Relaxed structures from a DFT study of a vacancy of O next to a vacancy of O in Al2O3 (R-3c)

They can include metastable forms and reference structures, such as a clean host or a free molecule. Learned potentials proposed many of the starting structures, and made any amorphous part.

A periodic cell (Al76O112, charge +1, net moment 1 μB), relaxed in DD-r2SCAN (32.2% exact exchange):
188
Lattice="4.7188 10.8976 -4.2966 7.0782 -9.5354 -4.2966 -11.797 -1.3622 -4.2966" pbc="T T T"
O -0.724 -1.476 -11.82
O 1.634 0.113 -11.823
O -0.911 1.359 -11.818
Al -0.001 -0.006 -10.985
Al -0.002 -2.727 -10.505
Al -2.36 1.364 -10.502
Al 2.357 1.36 -10.507
O -3.803 -4.094 -9.674
O 0.916 -4.085 -9.666
O -1.64 -2.83 -9.667
O 3.085 -2.837 -9.667
O -4.001 -1.253 -9.669
O 0.72 -1.254 -9.676
O 5.441 -1.254 -9.665
O -1.448 -0.001 -9.67
O 3.271 0.003 -9.663
O -3.998 1.25 -9.67
O 0.724 1.253 -9.666
O 5.437 1.25 -9.663
O -1.637 2.835 -9.67
O 3.081 2.833 -9.665
O -3.806 4.086 -9.666
O 0.916 4.083 -9.663
O -1.636 5.337 -9.667
O -1.622 -5.313 -9.648
Al 4.718 2.726 -8.854
Al -4.723 -5.444 -8.828
Al 0.016 -5.442 -8.816
Al -2.364 -1.362 -8.831
Al 2.355 -1.371 -8.842
Al 7.079 -1.368 -8.832
Al -4.713 2.724 -8.825
Al -0.006 2.723 -8.835
Al -2.36 6.81 -8.831
Al 2.363 -4.087 -8.355
Al -4.717 0.003 -8.351
Al -0.017 -0.007 -8.369
Al 4.722 -0.005 -8.358
Al 9.439 -0.005 -8.36
Al -2.358 4.088 -8.354
Al 2.36 4.089 -8.353
Al -4.719 8.17 -8.356
Al -4.719 -8.176 -8.332
Al -2.356 -4.078 -8.344
O -0.917 -9.532 -7.523
O -3.082 -8.282 -7.521
O -5.438 -6.699 -7.522
O -0.725 -6.702 -7.52
O -3.272 -5.452 -7.523
O 1.447 -5.448 -7.516
O -5.442 -4.195 -7.521
O -0.721 -4.195 -7.51
O 4 -4.196 -7.517
O -3.086 -2.612 -7.519
O 1.639 -2.619 -7.518
O 6.359 -2.621 -7.517
O -5.638 -1.357 -7.52
O -0.917 -1.364 -7.52
O 3.802 -1.355 -7.512
O 8.523 -1.37 -7.522
O -3.082 -0.109 -7.52
O 1.621 -0.136 -7.538
O 6.354 -0.112 -7.518
O -5.442 1.473 -7.517
O -0.717 1.473 -7.523
O 3.983 1.485 -7.499
O 8.72 1.469 -7.521
O -3.272 2.725 -7.519
O 1.47 2.724 -7.495
O 6.173 2.717 -7.529
O -5.444 3.974 -7.517
O -0.714 3.973 -7.519
O 3.994 3.966 -7.497
O 8.716 3.975 -7.519
O -7.809 5.554 -7.517
O -3.081 5.558 -7.518
O 1.638 5.555 -7.513
O -5.635 6.808 -7.522
O -0.913 6.811 -7.516
O -3.084 8.063 -7.519
Al -7.08 -6.809 -6.682
Al -2.358 -6.81 -6.679
Al 2.359 -6.813 -6.684
Al -4.722 -2.722 -6.682
Al 0.001 -2.722 -6.681
Al 4.721 -2.722 -6.683
Al 9.436 -2.715 -6.679
Al 2.323 1.302 -6.745
Al -7.077 1.357 -6.683
Al -2.358 1.363 -6.686
Al 7.095 1.35 -6.685
Al -4.718 5.448 -6.683
Al 0 5.45 -6.683
Al 4.72 5.456 -6.677
Al -2.361 9.533 -6.686
Al 4.785 2.729 -6.256
Al 2.361 -9.538 -6.207
Al -4.718 -5.447 -6.203
Al 0 -5.443 -6.201
Al 4.701 -5.437 -6.205
Al -7.079 -1.364 -6.206
Al -2.361 -1.362 -6.206
Al 2.36 -1.372 -6.21
Al 7.074 -1.365 -6.207
Al -4.721 2.723 -6.203
Al -0.003 2.729 -6.206
Al -2.358 6.808 -6.207
Al 2.359 6.808 -6.206
Al 7.079 6.812 -6.203
Al -9.402 2.784 -6.144
O 3.08 -8.062 -5.371
O 0.91 -6.809 -5.368
O 5.623 -6.804 -5.361
O -1.635 -5.562 -5.363
O 3.076 -5.556 -5.368
O 7.813 -5.572 -5.39
O -8.714 -3.974 -5.372
O -3.995 -3.977 -5.37
O 0.723 -3.973 -5.365
O 5.442 -3.975 -5.371
O -6.166 -2.725 -5.373
O -1.444 -2.722 -5.367
O 3.273 -2.717 -5.368
O -8.717 -1.469 -5.376
O -3.999 -1.472 -5.371
O 0.73 -1.468 -5.372
O 5.437 -1.466 -5.372
O -6.365 0.113 -5.37
O -1.635 0.112 -5.372
O 3.079 0.172 -5.388
O -8.55 1.363 -5.394
O -3.807 1.362 -5.37
O 0.921 1.361 -5.395
O 5.625 1.371 -5.374
O -6.362 2.613 -5.366
O -1.637 2.613 -5.372
O -3.997 4.195 -5.369
O 0.727 4.186 -5.358
O 5.435 4.186 -5.364
O -1.442 5.443 -5.369
O 3.274 5.434 -5.365
O 0.729 6.69 -5.36
O 5.439 6.696 -5.367
O 3.083 8.281 -5.373
O 0.914 9.532 -5.37
Al 4.713 -8.179 -4.531
Al -2.361 -4.084 -4.533
Al 2.357 -4.082 -4.529
Al -9.439 -0.003 -4.536
Al -4.721 -0.001 -4.535
Al -0.002 -0.003 -4.541
Al 4.717 0.01 -4.534
Al -2.362 4.083 -4.538
Al 2.378 4.065 -4.536
Al 4.719 8.174 -4.536
Al 2.364 -6.806 -4.062
Al -4.72 -2.724 -4.058
Al -0.001 -2.726 -4.057
Al 4.717 -2.719 -4.057
Al -7.073 1.363 -4.054
Al -2.366 1.362 -4.064
Al 2.339 1.384 -4.056
Al 0.001 5.438 -4.058
Al 4.72 5.451 -4.051
O 1.635 -5.342 -3.218
O -0.915 -4.089 -3.218
O 3.804 -4.084 -3.222
O -3.084 -2.838 -3.221
O 1.634 -2.832 -3.22
O -5.444 -1.251 -3.222
O -0.721 -1.247 -3.225
O 3.988 -1.241 -3.233
O -3.273 0 -3.223
O 1.443 0.015 -3.227
O -5.442 1.251 -3.219
O -0.718 1.262 -3.229
O 3.99 1.263 -3.234
O -3.081 2.836 -3.22
O -0.907 4.077 -3.218
O 3.797 4.087 -3.197
O 1.639 5.276 -3.204
Al -2.361 -1.364 -2.389
Al 2.359 -1.36 -2.386
Al -0.068 2.719 -2.336
Al -0.003 -0.007 -1.915
O 0.914 -1.36 -1.078
O -1.636 -0.108 -1.078
O 0.724 1.482 -1.096

A periodic cell (Al76O112), relaxed in DD-r2SCAN (32.2% exact exchange):
188
Lattice="4.7188 10.8976 -4.2966 7.0782 -9.5354 -4.2966 -11.797 -1.3622 -4.2966" pbc="T T T"
O -0.725 -1.473 -11.816
O 1.637 0.11 -11.815
O -0.914 1.36 -11.817
Al -0.001 -0.001 -10.981
Al -0.002 -2.725 -10.503
Al -2.364 1.36 -10.506
Al 2.359 1.363 -10.503
O -1.631 -5.332 -9.664
O -3.805 -4.089 -9.67
O 0.914 -4.086 -9.667
O -1.639 -2.833 -9.668
O 3.084 -2.835 -9.666
O 0.721 -1.253 -9.668
O 5.441 -1.254 -9.665
O -4.003 -1.25 -9.666
O -1.448 -0.001 -9.668
O 3.272 0 -9.665
O -4.001 1.253 -9.667
O 0.722 1.252 -9.667
O 5.438 1.252 -9.662
O -1.639 2.834 -9.67
O 3.082 2.835 -9.665
O -3.806 4.087 -9.668
O 0.913 4.085 -9.667
O -1.636 5.338 -9.669
Al -4.718 -5.449 -8.833
Al 0.004 -5.447 -8.827
Al -2.365 -1.361 -8.832
Al 2.357 -1.365 -8.831
Al 7.077 -1.369 -8.829
Al -4.721 2.724 -8.83
Al -0.004 2.723 -8.834
Al 4.72 2.727 -8.822
Al -2.36 6.811 -8.831
Al -4.721 -8.177 -8.364
Al -2.358 -4.084 -8.355
Al 2.363 -4.088 -8.354
Al -4.724 0 -8.354
Al -0.005 -0.003 -8.359
Al 4.717 -0.001 -8.353
Al 9.433 0 -8.354
Al -2.361 4.086 -8.357
Al 2.357 4.085 -8.356
Al -4.719 8.173 -8.356
O -0.914 -9.534 -7.519
O -3.083 -8.284 -7.52
O -5.439 -6.701 -7.524
O -0.723 -6.701 -7.519
O -3.273 -5.449 -7.521
O 1.447 -5.449 -7.517
O -5.442 -4.195 -7.52
O -0.722 -4.196 -7.517
O 4.002 -4.199 -7.52
O -3.085 -2.614 -7.52
O 1.638 -2.616 -7.518
O 6.361 -2.621 -7.52
O -5.639 -1.359 -7.516
O -0.916 -1.363 -7.519
O 3.804 -1.361 -7.515
O 8.523 -1.366 -7.519
O -3.085 -0.11 -7.519
O 1.63 -0.117 -7.521
O 6.351 -0.11 -7.516
O -5.441 1.473 -7.516
O -0.724 1.473 -7.523
O 3.981 1.476 -7.512
O 8.709 1.473 -7.518
O -3.274 2.725 -7.52
O 1.452 2.722 -7.51
O 6.153 2.728 -7.517
O -5.443 3.977 -7.517
O -0.722 3.975 -7.522
O 3.99 3.981 -7.517
O 8.714 3.977 -7.52
O -7.804 5.558 -7.519
O -3.082 5.559 -7.519
O 1.636 5.557 -7.519
O -5.634 6.811 -7.518
O -0.913 6.811 -7.519
O -3.083 8.063 -7.518
Al -7.078 -6.811 -6.686
Al -2.36 -6.812 -6.683
Al 2.363 -6.81 -6.68
Al -4.722 -2.722 -6.683
Al 0.001 -2.724 -6.682
Al 4.722 -2.727 -6.684
Al 9.435 -2.729 -6.685
Al 2.345 1.342 -6.679
Al -7.076 1.359 -6.679
Al -2.361 1.361 -6.683
Al 7.064 1.371 -6.682
Al -4.719 5.449 -6.682
Al 0 5.448 -6.683
Al 4.721 5.45 -6.681
Al -2.361 9.535 -6.681
Al 2.358 -9.536 -6.204
Al 4.731 -5.458 -6.207
Al -4.719 -5.448 -6.208
Al 0 -5.449 -6.205
Al -7.079 -1.362 -6.206
Al -2.36 -1.363 -6.207
Al 2.361 -1.358 -6.204
Al 7.074 -1.36 -6.205
Al -9.424 2.744 -6.21
Al -4.719 2.725 -6.206
Al -0.003 2.728 -6.21
Al 4.665 2.728 -6.179
Al -2.358 6.809 -6.206
Al 2.361 6.805 -6.205
Al 7.079 6.814 -6.207
O 3.082 -8.064 -5.37
O 0.913 -6.809 -5.369
O 5.643 -6.815 -5.372
O -1.638 -5.559 -5.371
O 3.087 -5.56 -5.371
O 7.815 -5.563 -5.378
O -8.714 -3.975 -5.371
O -3.997 -3.977 -5.371
O 0.724 -3.976 -5.37
O 5.445 -3.977 -5.373
O -6.166 -2.725 -5.37
O -1.446 -2.725 -5.371
O 3.273 -2.721 -5.37
O -8.715 -1.471 -5.37
O -3.997 -1.472 -5.37
O 0.725 -1.472 -5.37
O 5.435 -1.466 -5.369
O -6.358 0.111 -5.367
O -1.636 0.109 -5.372
O 3.07 0.144 -5.372
O -8.532 1.364 -5.379
O -3.806 1.362 -5.37
O 0.908 1.366 -5.383
O 5.619 1.369 -5.366
O -6.355 2.614 -5.366
O -1.638 2.613 -5.373
O -3.995 4.196 -5.37
O 0.73 4.187 -5.371
O 5.438 4.199 -5.366
O -1.44 5.445 -5.374
O 3.279 5.443 -5.371
O 0.727 6.695 -5.367
O 5.442 6.703 -5.37
O 3.081 8.281 -5.37
O 0.911 9.532 -5.369
Al 2.41 4.001 -4.592
Al 4.72 -8.172 -4.537
Al -2.36 -4.087 -4.534
Al 2.363 -4.087 -4.535
Al -9.436 0.001 -4.534
Al -4.718 0 -4.532
Al 0.002 -0.002 -4.534
Al 4.696 0.014 -4.532
Al -2.355 4.087 -4.535
Al 4.718 8.174 -4.535
Al 2.357 -6.813 -4.056
Al -4.719 -2.725 -4.058
Al 0 -2.726 -4.058
Al 4.719 -2.718 -4.06
Al -7.075 1.364 -4.055
Al -2.358 1.362 -4.059
Al 0.022 5.434 -4.06
Al 4.716 5.451 -4.058
Al 2.308 1.447 -4.001
O 1.638 -5.337 -3.222
O -0.914 -4.088 -3.222
O 3.807 -4.084 -3.223
O -3.084 -2.837 -3.222
O 1.637 -2.833 -3.222
O -5.443 -1.252 -3.22
O -0.724 -1.255 -3.222
O 3.99 -1.246 -3.225
O -3.273 -0.001 -3.221
O 1.439 0.005 -3.221
O -0.72 1.249 -3.226
O -5.441 1.252 -3.219
O 3.988 1.262 -3.221
O -3.079 2.834 -3.222
O -0.902 4.079 -3.227
O 3.81 4.082 -3.209
O 1.648 5.304 -3.221
Al -2.361 -1.365 -2.385
Al 2.357 -1.357 -2.388
Al 0.053 2.721 -2.413
Al -0.004 -0.002 -1.911
O 0.913 -1.362 -1.074
O -1.639 -0.112 -1.074
O 0.728 1.467 -1.075

A periodic cell (Al76O112, charge +2), relaxed in r2SCAN:
188
Lattice="4.7594 10.9914 -4.332 7.1392 -9.6175 -4.332 -11.8986 -1.3739 -4.332" pbc="T T T"
O -0.729 -1.492 -11.921
O 1.645 0.117 -11.927
O -0.916 1.37 -11.915
Al -0.002 -0.011 -11.081
Al 0 -2.752 -10.589
Al -2.377 1.38 -10.582
Al 2.376 1.37 -10.595
O -3.833 -4.132 -9.754
O 0.725 -1.265 -9.763
O -1.461 0 -9.75
O -4.032 1.258 -9.751
O -1.627 -5.339 -9.714
O 0.925 -4.119 -9.745
O -1.654 -2.851 -9.746
O 3.114 -2.863 -9.747
O -4.036 -1.266 -9.75
O 5.488 -1.266 -9.744
O 3.299 0.006 -9.739
O 0.733 1.265 -9.743
O 5.482 1.258 -9.745
O -1.649 2.861 -9.748
O 3.106 2.856 -9.742
O -3.84 4.12 -9.743
O 0.927 4.116 -9.738
O -1.649 5.382 -9.744
Al 4.759 2.748 -8.957
Al -4.768 -5.486 -8.9
Al 0.026 -5.484 -8.882
Al -2.385 -1.374 -8.904
Al 2.374 -1.389 -8.927
Al 7.141 -1.379 -8.91
Al -4.747 2.747 -8.894
Al -0.008 2.746 -8.911
Al -2.379 6.869 -8.905
Al -4.76 -8.244 -8.37
Al -2.375 -4.107 -8.4
Al 2.384 -4.123 -8.423
Al -4.752 0.008 -8.415
Al -0.027 -0.012 -8.445
Al 4.767 -0.011 -8.427
Al 9.526 -0.011 -8.433
Al -2.375 4.124 -8.417
Al 2.384 4.126 -8.416
Al -4.759 8.239 -8.422
O -0.928 -9.612 -7.589
O -3.107 -8.352 -7.585
O -5.483 -6.754 -7.583
O -0.734 -6.761 -7.584
O -3.3 -5.502 -7.589
O 1.46 -5.496 -7.577
O -5.489 -4.231 -7.583
O -0.726 -4.231 -7.565
O 4.035 -4.231 -7.577
O -3.115 -2.633 -7.58
O 1.653 -2.646 -7.581
O 6.412 -2.643 -7.577
O -5.688 -1.365 -7.586
O -0.926 -1.377 -7.582
O 3.832 -1.364 -7.573
O 8.596 -1.384 -7.585
O 1.626 -0.157 -7.613
O -3.106 -0.108 -7.583
O 6.412 -0.114 -7.582
O -5.491 1.486 -7.579
O -0.714 1.487 -7.583
O 8.807 1.476 -7.586
O -3.299 2.748 -7.581
O 6.257 2.728 -7.615
O -5.492 4.005 -7.577
O -0.711 4.004 -7.576
O 8.791 4.007 -7.575
O -7.88 5.598 -7.577
O -3.105 5.605 -7.578
O 1.654 5.6 -7.569
O -5.684 6.864 -7.586
O -0.92 6.871 -7.576
O -3.112 8.134 -7.581
O 4.021 1.51 -7.543
O 1.503 2.748 -7.536
O 4.033 3.987 -7.534
Al 2.328 1.279 -6.857
Al -7.144 -6.866 -6.736
Al -2.377 -6.867 -6.732
Al 2.376 -6.876 -6.745
Al -4.763 -2.745 -6.739
Al -0.001 -2.745 -6.738
Al 4.762 -2.74 -6.738
Al 9.519 -2.721 -6.726
Al 7.184 1.343 -6.746
Al -7.141 1.369 -6.744
Al -2.376 1.376 -6.745
Al -4.757 5.494 -6.741
Al 0 5.501 -6.741
Al 4.762 5.511 -6.732
Al -2.381 9.615 -6.748
Al 4.928 2.759 -6.365
Al 2.383 -9.622 -6.26
Al -7.14 -1.38 -6.255
Al -2.383 -1.373 -6.255
Al 2.378 -1.401 -6.269
Al 7.136 -1.382 -6.257
Al 0 2.753 -6.252
Al -2.377 6.866 -6.257
Al 2.376 6.874 -6.261
Al -4.759 -5.493 -6.247
Al 0.001 -5.485 -6.246
Al 4.714 -5.466 -6.249
Al -4.764 2.745 -6.25
Al 7.142 6.868 -6.248
Al -9.468 2.842 -6.139
O 7.877 -5.632 -5.452
O 3.117 0.192 -5.453
O -8.643 1.373 -5.459
O 3.107 -8.129 -5.42
O 0.915 -6.866 -5.412
O 5.64 -6.85 -5.38
O -1.646 -5.614 -5.4
O 3.091 -5.598 -5.41
O -8.789 -4.008 -5.416
O -4.028 -4.012 -5.414
O 0.728 -4.004 -5.406
O 5.486 -4.008 -5.413
O -6.22 -2.749 -5.419
O -1.456 -2.742 -5.409
O 3.302 -2.739 -5.41
O -8.794 -1.479 -5.427
O -4.036 -1.484 -5.418
O 0.74 -1.477 -5.418
O 5.486 -1.479 -5.418
O -6.429 0.117 -5.419
O -1.649 0.117 -5.418
O -3.841 1.374 -5.414
O 0.946 1.373 -5.438
O 5.674 1.39 -5.426
O -6.427 2.635 -5.412
O -1.649 2.635 -5.416
O -4.034 4.23 -5.412
O 0.737 4.216 -5.385
O 5.477 4.209 -5.405
O -1.453 5.486 -5.409
O 3.303 5.482 -5.407
O 0.738 6.741 -5.398
O 5.485 6.747 -5.408
O 3.112 8.353 -5.419
O 0.924 9.615 -5.416
Al 4.744 -8.258 -4.562
Al -2.381 -4.118 -4.573
Al 2.372 -4.112 -4.562
Al -9.524 -0.005 -4.579
Al -4.765 -0.003 -4.578
Al -0.009 -0.008 -4.587
Al 4.777 0.006 -4.578
Al -2.388 4.114 -4.58
Al 4.761 8.245 -4.575
Al 2.38 4.174 -4.542
Al 2.394 -6.856 -4.101
Al -4.761 -2.747 -4.09
Al -0.003 -2.75 -4.088
Al 4.756 -2.743 -4.085
Al 2.378 1.322 -4.12
Al -7.132 1.375 -4.084
Al -2.393 1.374 -4.102
Al -0.019 5.489 -4.085
Al 4.767 5.503 -4.077
O -5.491 -1.26 -3.251
O -0.727 -1.252 -3.255
O 4.02 -1.246 -3.265
O -3.301 0.001 -3.252
O 1.456 0.013 -3.256
O -0.718 1.286 -3.259
O 4.021 1.279 -3.278
O 1.647 -5.392 -3.24
O -0.924 -4.124 -3.242
O 3.834 -4.119 -3.247
O -3.111 -2.862 -3.247
O 1.646 -2.858 -3.244
O -5.491 1.26 -3.248
O -3.108 2.863 -3.245
O -0.916 4.106 -3.238
O 3.812 4.123 -3.225
O 1.641 5.304 -3.21
Al -2.383 -1.373 -2.415
Al 2.382 -1.379 -2.402
Al -0.169 2.736 -2.298
Al -0.003 -0.016 -1.931
O 0.923 -1.372 -1.089
O -1.648 -0.104 -1.091
O 0.726 1.508 -1.13

A periodic cell (Al76O112, charge +1, net moment 1 μB), relaxed in r2SCAN:
188
Lattice="4.7594 10.9914 -4.332 7.1392 -9.6175 -4.332 -11.8986 -1.3739 -4.332" pbc="T T T"
O -0.73 -1.489 -11.918
O 1.648 0.114 -11.92
O -0.919 1.371 -11.915
Al -0.001 -0.006 -11.077
Al -0.002 -2.75 -10.589
Al -2.38 1.376 -10.586
Al 2.378 1.372 -10.591
O -3.835 -4.129 -9.753
O 0.726 -1.264 -9.755
O -1.637 -5.359 -9.727
O 0.924 -4.12 -9.745
O -1.654 -2.855 -9.747
O 3.112 -2.861 -9.747
O -4.036 -1.263 -9.748
O 5.488 -1.265 -9.745
O -1.46 -0.001 -9.75
O 3.3 0.002 -9.743
O -4.033 1.261 -9.749
O 0.731 1.264 -9.745
O 5.485 1.26 -9.744
O -1.651 2.86 -9.749
O 3.107 2.857 -9.745
O -3.839 4.122 -9.746
O 0.924 4.118 -9.742
O -1.65 5.383 -9.746
Al -4.765 -5.489 -8.902
Al 0.016 -5.489 -8.891
Al -2.384 -1.374 -8.906
Al 2.376 -1.383 -8.917
Al 7.14 -1.38 -8.907
Al -4.754 2.747 -8.899
Al -0.006 2.746 -8.91
Al 4.759 2.749 -8.93
Al -2.38 6.869 -8.906
Al -4.76 -8.245 -8.397
Al -2.377 -4.113 -8.41
Al 2.383 -4.122 -8.422
Al -4.758 0.003 -8.418
Al -0.017 -0.007 -8.436
Al 4.763 -0.007 -8.425
Al 9.52 -0.005 -8.427
Al -2.379 4.123 -8.421
Al 2.38 4.124 -8.419
Al -4.759 8.241 -8.423
O -0.925 -9.614 -7.585
O -3.108 -8.354 -7.582
O -5.486 -6.757 -7.583
O -0.732 -6.76 -7.582
O -3.301 -5.498 -7.584
O 1.459 -5.495 -7.577
O -5.489 -4.231 -7.582
O -0.727 -4.232 -7.572
O 4.035 -4.233 -7.579
O -3.113 -2.635 -7.58
O 1.653 -2.641 -7.58
O 6.414 -2.643 -7.579
O -5.687 -1.368 -7.582
O -0.925 -1.376 -7.582
O 3.834 -1.368 -7.574
O 8.596 -1.382 -7.583
O -3.108 -0.11 -7.582
O 1.636 -0.137 -7.6
O 6.41 -0.113 -7.581
O -5.489 1.486 -7.578
O -0.723 1.486 -7.586
O 4.018 1.496 -7.564
O 8.795 1.481 -7.583
O -3.3 2.748 -7.581
O 1.484 2.747 -7.555
O 6.225 2.74 -7.591
O -5.491 4.008 -7.579
O -0.72 4.007 -7.58
O 4.029 4.001 -7.559
O 8.791 4.009 -7.58
O -7.876 5.602 -7.579
O -3.107 5.606 -7.58
O 1.652 5.603 -7.574
O -5.684 6.867 -7.584
O -0.921 6.87 -7.578
O -3.11 8.133 -7.581
Al 2.346 1.314 -6.802
Al -7.142 -6.867 -6.739
Al -2.379 -6.868 -6.736
Al 2.379 -6.872 -6.741
Al -4.762 -2.745 -6.739
Al 0.001 -2.746 -6.738
Al 4.762 -2.745 -6.74
Al 9.517 -2.738 -6.736
Al -7.138 1.369 -6.74
Al -2.378 1.375 -6.743
Al 7.156 1.362 -6.742
Al -4.759 5.495 -6.74
Al 0 5.497 -6.74
Al 4.761 5.503 -6.734
Al -2.381 9.615 -6.744
Al 2.382 -9.62 -6.256
Al -4.759 -5.494 -6.251
Al 4.741 -5.484 -6.253
Al -7.14 -1.376 -6.255
Al -2.381 -1.374 -6.255
Al 2.38 -1.384 -6.26
Al 7.135 -1.377 -6.256
Al -4.762 2.746 -6.252
Al -0.002 2.752 -6.255
Al 4.826 2.752 -6.307
Al -2.378 6.867 -6.256
Al 2.379 6.865 -6.255
Al 7.14 6.871 -6.252
Al 0 -5.49 -6.25
Al -9.486 2.807 -6.193
O 3.107 -8.131 -5.415
O 0.918 -6.867 -5.412
O 5.672 -6.862 -5.405
O -1.649 -5.61 -5.407
O 3.102 -5.604 -5.412
O 7.879 -5.619 -5.431
O -8.79 -4.008 -5.416
O -4.03 -4.011 -5.414
O 0.729 -4.007 -5.41
O 5.488 -4.009 -5.414
O -6.219 -2.748 -5.417
O -1.457 -2.745 -5.411
O 3.301 -2.74 -5.412
O -8.792 -1.481 -5.421
O -4.033 -1.485 -5.416
O 0.736 -1.48 -5.416
O 5.484 -1.479 -5.416
O -6.42 0.115 -5.415
O -1.649 0.113 -5.417
O 3.106 0.174 -5.433
O -8.624 1.374 -5.44
O -3.84 1.373 -5.414
O 0.928 1.373 -5.44
O 5.674 1.382 -5.419
O -6.417 2.635 -5.41
O -1.651 2.636 -5.417
O -4.032 4.231 -5.413
O 0.734 4.22 -5.401
O 5.483 4.222 -5.408
O -1.454 5.489 -5.413
O 3.303 5.479 -5.409
O 0.736 6.746 -5.404
O 5.486 6.753 -5.412
O 3.11 8.352 -5.417
O 0.922 9.614 -5.414
Al 4.754 -8.249 -4.57
Al -2.381 -4.119 -4.572
Al 2.377 -4.117 -4.568
Al -9.52 -0.003 -4.576
Al -4.762 -0.002 -4.575
Al -0.002 -0.003 -4.58
Al 4.757 0.011 -4.574
Al -2.382 4.118 -4.578
Al 2.4 4.095 -4.573
Al 4.76 8.245 -4.575
Al 2.385 -6.864 -4.093
Al -4.76 -2.748 -4.089
Al -0.001 -2.75 -4.088
Al 4.757 -2.742 -4.088
Al -7.134 1.375 -4.085
Al -2.386 1.374 -4.096
Al 2.358 1.4 -4.09
Al 0.002 5.484 -4.089
Al 4.76 5.498 -4.083
O -0.727 -1.258 -3.252
O 4.023 -1.251 -3.259
O 1.456 0.016 -3.254
O -0.724 1.273 -3.255
O 4.024 1.275 -3.262
O 1.649 -5.387 -3.244
O -0.923 -4.125 -3.244
O 3.836 -4.119 -3.249
O -3.11 -2.862 -3.247
O 1.649 -2.856 -3.246
O -5.49 -1.262 -3.249
O -3.301 0 -3.25
O -5.489 1.261 -3.246
O -3.107 2.861 -3.246
O -0.915 4.113 -3.244
O 3.831 4.122 -3.223
O 1.653 5.322 -3.23
Al -2.382 -1.376 -2.411
Al 2.379 -1.37 -2.408
Al -0.067 2.743 -2.356
Al -0.003 -0.007 -1.929
O 0.922 -1.372 -1.087
O -1.65 -0.109 -1.087
O 0.73 1.495 -1.104
